Relaxed structures from a DFT study of a Si dangling bond (backed by three C) near the interface of Al2O3 on 4H-SiC(0001)

They can include metastable forms and reference structures, such as a clean host or a free molecule. Learned potentials proposed many of the starting structures, and made any amorphous part.

A periodic cell (Al100C150H7O162Si150, charge -1), relaxed in HSE06:
569
Lattice="10.6706 11.0892 0 -11.5242 11.0892 0 0.2194 0.2714 24.2736" pbc="T T T"
C -3.359 11.876 0.128
C 7.74 11.877 0.126
C -0.782 3.075 0.227
C -3.794 3.738 0.217
C -4.623 6.647 0.23
C 0.425 8.2 0.211
C -5.523 9.618 0.188
C 5.576 9.619 0.187
C -1.209 14.162 0.224
C -4.222 14.827 0.218
C -7.253 15.519 0.185
C 3.845 15.519 0.182
C -5.049 17.736 0.229
C -0.001 19.29 0.209
C 0.046 0.082 0.291
C -7.679 7.51 0.285
C 3.419 7.509 0.28
C -2.431 8.903 0.258
C -8.52 10.472 0.278
C 2.577 10.471 0.274
C -0.382 11.17 0.292
C -6.361 12.598 0.325
C 4.737 12.598 0.322
C -2.857 19.993 0.255
C 2.204 2.329 0.376
C 1.281 5.229 0.374
C -1.647 5.97 0.433
C 1.778 13.417 0.373
C 0.853 16.316 0.367
C -2.075 17.059 0.431
Si -2.501 2.512 0.798
Si -6.369 6.183 0.775
Si 4.728 6.183 0.775
Si -4.215 8.392 0.799
Si 6.884 8.392 0.799
Si -5.051 11.345 0.813
Si 6.048 11.346 0.811
Si -2.929 13.601 0.797
Si 0.449 1.831 0.888
Si -3.376 5.44 0.91
Si 1.693 7.008 0.873
Si -7.188 9.203 0.912
Si 3.91 9.202 0.908
Si -10.234 9.891 0.889
Si 0.864 9.89 0.888
Si -2.108 10.671 0.862
Si 8.99 10.672 0.861
Si 0.022 12.92 0.886
Si -5.928 14.35 0.853
Si 5.171 14.35 0.851
Si -3.804 16.529 0.91
Si 1.265 18.096 0.871
Si 2.625 4.046 1.01
Si -1.194 7.691 0.994
Si -8.045 12.153 0.993
Si 3.053 12.152 0.989
Si 2.198 15.136 1.004
Si -1.621 18.781 0.992
Si -0.401 4.732 1.061
Si -0.828 15.821 1.056
C -2.506 2.514 2.727
C -6.371 6.218 2.71
C 4.726 6.217 2.711
C -4.201 8.431 2.717
C 6.897 8.43 2.716
C -5.066 11.378 2.731
C 6.034 11.378 2.728
C -2.934 13.603 2.728
C 0.482 1.796 2.78
C -3.374 5.463 2.793
C 1.742 6.96 2.778
C -1.225 7.699 2.846
C -7.217 9.199 2.783
C 3.881 9.198 2.781
C -10.192 9.917 2.779
C 0.906 9.917 2.778
C -2.084 10.66 2.758
C 9.013 10.659 2.757
C -8.062 12.14 2.834
C 3.037 12.139 2.831
C 0.055 12.885 2.779
C -5.932 14.351 2.757
C 5.167 14.351 2.753
C 2.182 15.107 2.849
C -3.802 16.552 2.793
C 1.313 18.049 2.776
C -1.652 18.788 2.845
C 2.608 4.017 2.853
C -0.388 4.733 2.889
C -0.815 15.822 2.886
Si -1.237 1.295 3.399
Si -2.109 4.226 3.438
Si -5.088 4.989 3.392
Si 3.037 5.751 3.423
Si -2.946 7.196 3.411
Si -5.921 7.941 3.363
Si 5.176 7.94 3.362
Si -8.92 8.684 3.416
Si 2.178 8.683 3.415
Si -0.806 9.433 3.421
Si -3.791 10.155 3.382
Si 7.308 10.154 3.381
Si -6.764 10.904 3.422
Si 4.337 10.903 3.417
Si -9.778 11.639 3.425
Si 1.321 11.639 3.421
Si -1.664 12.384 3.396
Si -4.642 13.11 3.37
Si 6.458 13.109 3.369
Si -7.622 13.87 3.444
Si 3.478 13.871 3.437
Si -2.537 15.316 3.435
Si -5.516 16.077 3.394
Si 2.611 16.842 3.418
Si -3.373 18.285 3.41
Si -1.233 20.523 3.422
Si 0.901 3.502 3.468
Si 0.052 6.471 3.465
Si 0.475 14.592 3.463
Si -0.375 17.56 3.463
C -1.234 1.294 5.294
C 0.904 3.501 5.338
C -2.097 4.238 5.319
C 3.036 5.733 5.314
C 0.051 6.466 5.336
C -2.946 7.205 5.3
C -5.928 7.943 5.271
C 5.169 7.94 5.27
C 2.182 8.68 5.306
C -0.805 9.434 5.306
C -3.795 10.157 5.28
C 7.303 10.154 5.278
C -6.78 10.902 5.306
C 4.321 10.9 5.301
C -9.773 11.638 5.309
C 1.326 11.638 5.307
C -1.661 12.385 5.295
C -4.65 13.113 5.277
C 6.449 13.112 5.274
C -7.631 13.86 5.324
C 3.469 13.861 5.317
C 0.479 14.592 5.335
C -2.525 15.327 5.319
C -5.512 16.078 5.29
C 5.587 16.08 5.287
C 2.611 16.825 5.308
C -0.376 17.554 5.336
C -3.373 18.292 5.299
C 1.754 19.769 5.305
C -1.232 20.521 5.306
Si 0.472 1.776 5.95
Si -3.374 5.48 5.925
Si 4.742 6.223 5.929
Si -1.237 7.705 5.93
Si -4.226 8.436 5.919
Si 6.871 8.435 5.919
Si -7.207 9.174 5.926
Si 3.893 9.172 5.924
Si 0.904 9.912 5.933
Si -2.093 10.659 5.92
Si 9.006 10.66 5.925
Si -5.074 11.389 5.918
Si 6.029 11.387 5.917
Si -8.068 12.133 5.941
Si 3.038 12.131 5.926
Si 0.047 12.867 5.938
Si -2.952 13.605 5.928
Si 8.148 13.603 5.932
Si -5.921 14.353 5.926
Si 5.182 14.353 5.92
Si 2.188 15.096 5.938
Si -0.811 15.825 5.946
Si -3.804 16.569 5.926
Si 4.318 17.314 5.925
Si 1.331 18.049 5.947
Si -1.665 18.794 5.929
Si 0.476 21.003 5.939
Si 2.609 4.002 5.953
Si -0.383 4.735 5.95
Si 1.757 6.957 5.95
C 0.473 1.772 7.821
C 2.606 3.994 7.835
C -0.38 4.737 7.823
C -3.364 5.488 7.803
C 4.743 6.22 7.816
C 1.756 6.95 7.83
C -1.235 7.708 7.804
C -4.23 8.438 7.804
C 6.866 8.432 7.803
C -7.212 9.174 7.818
C 3.887 9.174 7.816
C 0.907 9.905 7.815
C -2.095 10.661 7.802
C 9.002 10.659 7.803
C -5.085 11.387 7.801
C 6.018 11.383 7.8
C -8.073 12.135 7.821
C 3.037 12.133 7.807
C 0.052 12.865 7.819
C -2.957 13.607 7.814
C 8.143 13.604 7.813
C -5.919 14.356 7.81
C 5.185 14.358 7.804
C 2.188 15.091 7.821
C -0.81 15.823 7.825
C -3.794 16.573 7.804
C 4.319 17.313 7.812
C 1.329 18.037 7.827
C -1.664 18.794 7.802
C 0.48 20.993 7.815
Si -1.658 5.985 8.444
Si -2.524 8.933 8.437
Si 8.573 8.932 8.437
Si -0.377 11.132 8.433
Si -3.391 11.879 8.439
Si 7.716 11.878 8.445
Si -6.362 12.628 8.432
Si 4.751 12.629 8.423
Si 1.765 13.365 8.446
Si -1.246 14.09 8.435
Si -7.209 15.58 8.448
Si 3.902 15.584 8.437
Si -2.089 17.075 8.443
Si 2.163 2.268 8.497
Si -0.81 2.998 8.453
Si 1.325 5.221 8.467
Si -4.64 6.711 8.452
Si 3.461 7.449 8.456
Si 0.472 8.178 8.452
Si -5.507 9.663 8.458
Si 5.595 9.66 8.458
Si -8.495 10.414 8.459
Si 2.61 10.414 8.451
Si -4.219 14.865 8.457
Si 6.89 14.866 8.454
Si 0.901 16.313 8.459
Si -5.07 17.796 8.455
Si 3.034 18.54 8.454
Si 0.043 19.27 8.452
Si -0.804 22.227 8.459
C -0.835 3.001 10.302
C -1.644 6.012 10.311
C -4.636 6.71 10.334
C 3.451 7.445 10.35
C 0.481 8.169 10.345
C -2.529 8.944 10.312
C 8.56 8.926 10.308
C -0.373 11.119 10.313
C -3.413 11.873 10.333
C 7.695 11.872 10.341
C -6.361 12.64 10.302
C 4.752 12.642 10.292
C -1.259 14.074 10.313
C -7.207 15.574 10.339
C 3.903 15.577 10.329
C -2.073 17.086 10.311
C -5.066 17.786 10.338
C 3.024 18.532 10.349
C 0.051 19.244 10.341
C -0.808 22.191 10.315
C 2.158 2.271 10.403
C 1.323 5.208 10.369
C -5.519 9.656 10.36
C 5.583 9.651 10.36
C -8.497 10.424 10.361
C 2.609 10.429 10.355
C 1.771 13.37 10.354
C -4.209 14.886 10.37
C 6.894 14.895 10.363
C 0.899 16.29 10.362
Si -0.42 4.716 10.934
Si 4.755 6.215 10.941
Si 0.906 9.887 10.948
Si 9.007 10.642 10.903
Si -2.104 10.66 10.9
Si 0.045 12.852 10.895
Si -2.977 13.593 10.896
Si 8.146 13.608 10.883
Si -5.912 14.354 10.92
Si 5.206 14.358 10.91
Si 2.202 15.093 10.942
Si -0.84 15.813 10.936
Si 4.334 17.311 10.937
Si 0.461 20.975 10.946
Si 2.607 3.986 10.957
Si -3.312 5.552 11.027
Si 1.748 6.919 10.966
Si -1.244 7.728 10.955
Si -4.229 8.428 10.991
Si 6.87 8.415 10.993
Si -7.23 9.169 10.953
Si 3.875 9.166 10.952
Si -5.132 11.386 10.975
Si 5.982 11.381 10.973
Si -8.063 12.164 10.97
Si 3.068 12.16 10.957
Si -3.742 16.629 11.032
Si 1.32 18.007 10.962
Si -1.674 18.81 10.954
Si 0.394 1.739 11.181
H 4.728 6.197 12.431
H 0.07 12.805 12.37
H 4.306 17.282 12.427
O -0.526 4.7 12.52
O -2.022 10.744 12.534
O 9.056 10.673 12.541
O 8.037 13.565 12.549
O -0.948 15.744 12.518
O 2.791 4.036 12.639
O 1.841 6.89 12.63
O -1.35 7.915 12.608
O -4.187 8.303 12.589
O 6.903 8.271 12.591
O -7.34 9.254 12.605
O 3.742 9.26 12.606
O 0.891 9.701 12.594
O -5.348 11.43 12.606
O 5.743 11.415 12.597
O 3.218 12.26 12.634
O -3.093 13.535 12.559
O -5.912 14.286 12.592
O 5.216 14.288 12.582
O 2.372 15.109 12.621
O 1.409 17.948 12.625
O -1.785 18.978 12.606
O 0.46 20.743 12.589
O -3.109 5.739 12.654
O -7.88 12.245 12.651
O -3.522 16.79 12.661
Al -2.988 7.438 13.545
Al -6.855 10.824 13.458
Al 4.248 10.84 13.468
Al 3.642 14.018 13.539
Al -3.405 18.52 13.547
Al 9.26 12.2 13.601
Al -7.502 14.003 13.559
Al -1.711 4.128 13.671
Al 2.038 8.504 13.658
Al -0.937 9.447 13.677
Al -1.97 12.136 13.747
Al 6.537 13.469 13.749
Al -2.166 15.188 13.653
Al 1.553 19.568 13.665
Al -1.369 20.542 13.671
Al -4.624 13.462 13.752
Al 2.564 5.433 13.928
Al 2.128 16.507 13.921
O -1.202 13.704 14.133
O -0.769 2.676 14.2
O -0.642 11.118 14.419
O 10.508 11.133 14.38
O 7.593 12.134 14.549
O -3.339 3.805 14.582
O -2.393 8.909 14.612
O -8.392 10.141 14.59
O 2.738 10.145 14.601
O -3.574 12.122 14.601
O -6.369 13.071 14.646
O 4.742 13.069 14.63
O -3.78 14.865 14.588
O -2.825 19.994 14.612
O 3.941 4.406 14.735
O 2.888 7.097 14.722
O 3.518 15.492 14.719
O 2.441 18.169 14.72
O 0.497 8.821 14.774
O 0.027 19.827 14.761
Al 1.073 11.011 14.868
Al -9.99 11.086 14.851
O 1.571 12.725 14.896
O -9.462 12.79 14.913
O 1.279 4.573 14.966
O -1.323 5.28 15.049
O 0.846 15.622 14.952
Al 0.73 2.82 15.06
O -5.963 10.484 15.135
O 5.156 10.517 15.147
Al 0.274 13.87 15.053
O -1.747 16.301 15.052
O -3.479 6.84 15.237
O -3.883 17.909 15.237
Al -3.127 5.163 15.716
Al 6.745 11.208 15.731
Al -3.551 16.23 15.716
Al -4.424 11.191 15.777
Al 0.149 5.509 15.976
Al -0.274 16.567 15.971
Al -7.292 9.623 16.053
Al 3.834 9.633 16.067
Al -2.944 8.391 16.214
Al 4.356 12.448 16.225
Al -6.791 12.471 16.238
Al -3.367 19.478 16.212
Al -7.082 15.483 16.419
Al 4.024 15.473 16.405
Al 2.844 7.176 16.478
Al 2.413 18.249 16.476
O 0.978 6.914 16.611
Al 0.38 8.638 16.601
O -10.507 10.675 16.602
O 0.581 10.667 16.633
O -0.575 13.478 16.639
O 0.55 17.971 16.625
Al -0.053 19.704 16.574
O -0.098 2.409 16.661
O -6.574 8.014 16.822
O 4.538 8.019 16.82
O -8.796 8.879 16.836
O -5.299 15.467 16.77
O 5.806 15.476 16.758
O 2.321 8.895 16.854
O -3.736 10.021 16.892
O 7.377 10.027 16.878
O -5.132 12.472 16.899
O 6.015 12.481 16.873
O -7.633 11.124 17.023
O 3.486 11.131 17.038
O 3.647 13.85 17.12
O -7.476 13.865 17.142
O -1.389 8.47 17.152
O -1.813 19.55 17.15
O -2.208 5.075 17.316
O 3.254 5.546 17.268
O -2.634 16.158 17.318
O 2.831 16.619 17.256
Al 0.243 0.937 17.545
O 0.347 4.732 17.639
Al -0.19 12.033 17.561
O -0.076 15.787 17.632
O -3.804 7.457 17.716
Al -4.679 14.038 17.695
Al 6.438 14.047 17.68
O -4.228 18.546 17.712
Al -1.044 3.578 17.754
Al -1.486 14.658 17.751
Al -9.182 10.432 17.851
Al 1.931 10.447 17.857
O -2.997 13.72 18.094
O 8.116 13.728 18.085
Al -5.469 7.787 18.195
Al 5.635 7.791 18.199
Al 1.884 5.172 18.415
Al -2.457 6.482 18.359
O -9.683 12.172 18.389
O 1.42 12.189 18.38
Al 1.457 16.256 18.402
Al -2.882 17.571 18.356
O -1.437 11.231 18.546
O 9.662 11.244 18.536
O 0.584 9.064 18.632
Al -8.254 13.193 18.574
Al 2.863 13.195 18.555
O 0.156 20.163 18.628
Al -3.969 10.315 18.679
Al 7.134 10.328 18.662
O -5.546 9.482 18.892
O 5.556 9.492 18.885
Al -1.196 9.071 18.974
Al -1.623 20.158 18.967
O 2.371 3.551 19.201
O -0.893 13.712 19.241
O 1.957 14.639 19.19
O -0.475 2.648 19.26
O -8.386 9.974 19.335
O -1.281 7.245 19.423
O 2.701 9.998 19.355
Al -2.374 12.552 19.401
Al 8.731 12.563 19.396
O -5.361 14.552 19.367
O 5.746 14.553 19.355
O -1.707 18.333 19.42
O -5.737 6.463 19.513
O 5.365 6.466 19.515
O 6.951 11.911 19.545
O -6.928 12.275 19.488
O 4.18 12.278 19.481
O -2.899 9.314 19.616
O 8.198 9.321 19.605
O -4.152 11.901 19.552
O 1.699 6.433 19.69
Al -6.786 10.467 19.673
Al 4.314 10.47 19.674
O 1.27 17.516 19.678
O -2.965 5.52 19.767
Al 1.785 8.422 19.841
O -3.39 16.607 19.764
Al 1.354 19.511 19.84
Al -4.621 5.12 19.942
Al -5.046 16.21 19.945
Al 1.009 2.843 20.125
Al 0.593 13.924 20.108
Al 5.502 13.142 20.446
Al -5.61 13.143 20.458
O -7.732 8.114 20.63
O 3.383 8.127 20.613
Al -1.67 6.296 20.926
Al -2.095 17.385 20.923
O -0.887 9.699 20.976
O -1.317 20.787 20.969
Al -6.669 6.885 21.057
Al 4.431 6.889 21.059
O -10.008 12.461 21.056
O 1.089 12.458 21.053
O 0.687 4.182 21.208
O -1.913 12.246 21.206
O 9.189 12.244 21.204
O 0.26 15.263 21.195
Al 1.506 5.815 21.433
Al -2.581 9.192 21.415
Al 8.514 9.194 21.406
O -6.592 10.317 21.439
O 4.511 10.323 21.44
Al 1.081 16.898 21.423
O 1.373 9.081 21.528
Al -0.374 11.357 21.502
Al 10.726 11.352 21.5
O 0.94 20.191 21.525
O 3.426 5.473 21.612
O -7.106 13.645 21.616
O 3.996 13.644 21.611
O 2.998 16.556 21.608
O -0.078 6.844 21.737
O -2.82 7.403 21.715
O -0.499 17.936 21.73
O -3.245 18.493 21.709
O -4.65 5.148 21.781
O -4.322 13.43 21.795
O 6.78 13.431 21.791
O -5.073 16.239 21.783
O -5.374 7.871 21.86
O 5.728 7.875 21.86
O -1.851 4.7 22.02
Al 3.029 9.328 22.046
O -3.838 10.357 21.974
O 7.263 10.36 21.97
O -2.276 15.787 22.017
Al -8.073 9.327 22.051
Al -8.541 12.533 22.139
Al 2.561 12.532 22.133
Al -3.272 12.03 22.385
Al 7.831 12.032 22.382
Al -3.44 3.959 22.523
Al -0.012 8.531 22.53
Al -5.353 9.589 22.496
Al 5.749 9.594 22.495
Al -3.866 15.048 22.524
Al -0.44 19.622 22.528
Al -4.213 6.784 22.575
Al -7.585 15.155 22.629
Al 3.516 15.151 22.624
Al -4.637 17.876 22.574
Al -0.258 4.223 22.745
Al -0.682 15.303 22.738
O 2.759 10.962 23.047
O -7.565 8.062 23.15
O 3.533 8.058 23.144
O -1.745 9.143 23.135
O -8.337 10.964 23.051
O -2.173 20.231 23.131
O 2.609 2.816 23.196
O 1.226 5.269 23.234
O -11.142 11.431 23.152
O -0.045 11.432 23.153
O 2.185 13.902 23.192
O 0.798 16.352 23.227
H -6.167 12.866 23.505
H 4.932 12.864 23.503
H -1.376 6.289 23.619
H -1.804 17.377 23.617
